Relaxed point defects in RuTc2Ti3 (Cmmm)

Each is one defect in a periodic cell, named by the atoms that it adds and removes. Nearby atoms may have rearranged, and its site needn't be the most stable one. Unless it was free, the lattice is the bulk crystal's, which may come from another functional.

One Ti vacancy (Ru9Tc18Ti26), relaxed in r2SCAN:
53
Lattice="6.5376 6.5461 0 13.0752 0 0 4.3584 0 -9.2278" pbc="T T T"
Ru 4.363 0.001 -9.217
Ru 8.711 0.018 -9.218
Ru 13.086 0.008 -9.222
Tc 15.321 2.176 -9.182
Tc 19.562 2.173 -9.174
Tc 8.709 4.359 -9.219
Tc 13.084 4.375 -9.221
Tc 17.442 4.37 -9.205
Ti 6.526 0.046 -7.663
Ti 10.911 0.01 -7.696
Ti 8.726 2.189 -7.681
Ti 13.084 2.191 -7.683
Tc 17.444 2.252 -7.685
Ti 10.91 4.36 -7.694
Ti 15.232 4.39 -7.686
Ti 19.629 4.35 -7.67
Ti 21.79 6.54 -7.686
Ru 4.371 0.037 -6.17
Tc 15.278 2.173 -6.153
Tc 17.45 4.326 -6.183
Tc 8.73 4.389 -6.152
Tc 10.887 2.175 -6.146
Tc 13.076 4.396 -6.144
Ru 15.267 6.543 -6.148
Ru 19.611 6.537 -6.144
Ti 2.182 0.006 -4.6
Ti 6.548 0.004 -4.616
Ti 10.9 0.012 -4.599
Ti 4.385 2.177 -4.628
Ti 8.708 2.187 -4.63
Ti 13.074 2.188 -4.612
Ti 6.546 4.362 -4.613
Ti 10.9 4.358 -4.601
Ti 15.257 4.352 -4.6
Ru 4.367 0.007 -3.09
Ru 8.718 0.006 -3.081
Tc 6.542 2.168 -3.082
Tc 10.89 2.17 -3.061
Tc 15.263 2.17 -3.066
Tc 8.712 4.364 -3.085
Tc 13.079 4.382 -3.062
Tc 17.448 4.367 -3.104
Ru 19.618 6.543 -3.07
Ti 13.081 2.182 -1.553
Ti 6.538 0.002 -1.545
Ti 4.36 2.187 -1.546
Ti 8.718 2.185 -1.545
Ti 6.541 4.361 -1.54
Ti 10.896 4.365 -1.531
Ti 15.262 4.367 -1.533
Ti 8.724 6.539 -1.526
Ti 17.439 6.538 -1.53
Tc 6.54 2.173 -0.001

One Tc vacancy (Ru9Tc17Ti27), relaxed in r2SCAN:
53
Lattice="6.5376 6.5461 0 13.0752 0 0 4.3584 0 -9.2278" pbc="T T T"
Tc 15.255 2.169 -9.226
Tc 13.089 4.373 -9.224
Ti 8.721 2.187 -7.684
Ti 13.072 2.187 -7.682
Ti 17.433 2.192 -7.698
Ti 10.897 4.363 -7.692
Ti 15.262 4.362 -7.699
Ti 19.607 4.361 -7.696
Ti 13.073 6.545 -7.682
Ti 17.434 6.529 -7.701
Ti 21.794 6.543 -7.685
Ru 4.359 0.005 -6.156
Tc 6.53 2.18 -6.166
Tc 10.896 2.167 -6.153
Tc 15.262 2.181 -6.163
Tc 8.71 4.376 -6.157
Tc 13.08 4.377 -6.153
Tc 17.435 4.376 -6.154
Ru 15.26 6.54 -6.161
Ru 19.607 6.541 -6.161
Ti 6.538 0.005 -4.607
Ti 10.896 0.005 -4.621
Ti 15.254 0.004 -4.614
Ti 4.358 2.181 -4.617
Ti 8.717 2.18 -4.614
Ti 13.076 2.181 -4.611
Ti 6.543 4.362 -4.615
Ti 10.89 4.362 -4.613
Ti 15.254 4.364 -4.614
Ru 13.075 0.005 -3.072
Tc 6.537 2.167 -3.075
Tc 10.904 2.18 -3.062
Tc 15.247 2.181 -3.065
Tc 8.724 4.376 -3.07
Tc 13.073 4.376 -3.074
Tc 17.429 4.377 -3.074
Ru 10.902 6.541 -3.067
Ru 15.249 6.54 -3.067
Ti 4.361 2.187 -1.545
Ti 8.713 2.187 -1.544
Ti 13.076 2.192 -1.53
Ti 6.537 4.363 -1.535
Ti 10.902 4.361 -1.532
Ti 15.247 4.362 -1.529
Ti 8.714 6.543 -1.543
Ti 13.075 6.529 -1.527
Ti 17.436 6.545 -1.546
Ru 13.075 0.01 0
Tc 2.179 2.169 -0.001
Tc 6.538 2.153 0
Tc 17.42 4.373 -0.004
Ru 10.898 6.543 0
Ru 15.252 6.543 0

One Ru vacancy (Ru8Tc18Ti27), relaxed in r2SCAN:
53
Lattice="6.5376 6.5461 0 13.0752 0 0 4.3584 0 -9.2278" pbc="T T T"
Ru 8.707 0 -9.225
Tc 6.541 2.175 -9.227
Tc 13.079 4.371 -9.227
Ti 6.516 0 -7.699
Ti 10.897 0 -7.692
Ti 15.279 0 -7.706
Ti 8.723 2.181 -7.683
Ti 13.071 2.181 -7.686
Ti 17.433 2.163 -7.699
Ti 10.896 4.383 -7.699
Ti 15.261 4.365 -7.683
Ti 19.609 4.365 -7.686
Ru 8.712 0 -6.156
Ru 13.082 0 -6.166
Tc 6.532 2.165 -6.16
Tc 10.897 2.177 -6.156
Tc 15.261 2.166 -6.162
Tc 8.723 4.38 -6.162
Tc 13.069 4.381 -6.16
Tc 17.434 4.369 -6.156
Ru 4.359 0 -6.135
Ti 2.179 0 -4.614
Ti 6.541 0 -4.611
Ti 10.893 0 -4.617
Ti 8.717 2.184 -4.614
Ti 13.077 2.187 -4.617
Ti 17.432 2.187 -4.611
Ti 6.539 4.359 -4.617
Ti 10.895 4.359 -4.611
Ti 15.254 4.362 -4.614
Ru 4.352 0 -3.062
Ru 8.721 0 -3.072
Ru 13.075 0 -3.093
Tc 6.537 2.177 -3.072
Tc 10.902 2.165 -3.068
Tc 15.248 2.166 -3.066
Tc 8.71 4.38 -3.066
Tc 13.074 4.369 -3.072
Tc 17.439 4.381 -3.068
Ti 2.154 0 -1.522
Ti 6.537 0 -1.536
Ti 10.918 0 -1.528
Ti 4.362 2.181 -1.542
Ti 8.71 2.181 -1.545
Ti 13.075 2.163 -1.529
Ti 6.538 4.383 -1.529
Ti 10.9 4.365 -1.542
Ti 15.248 4.365 -1.545
Ru 8.727 0 -0.002
Tc 6.538 2.187 0
Tc 10.892 2.175 -0.001
Tc 13.075 4.359 0
Tc 17.43 4.371 -0.001
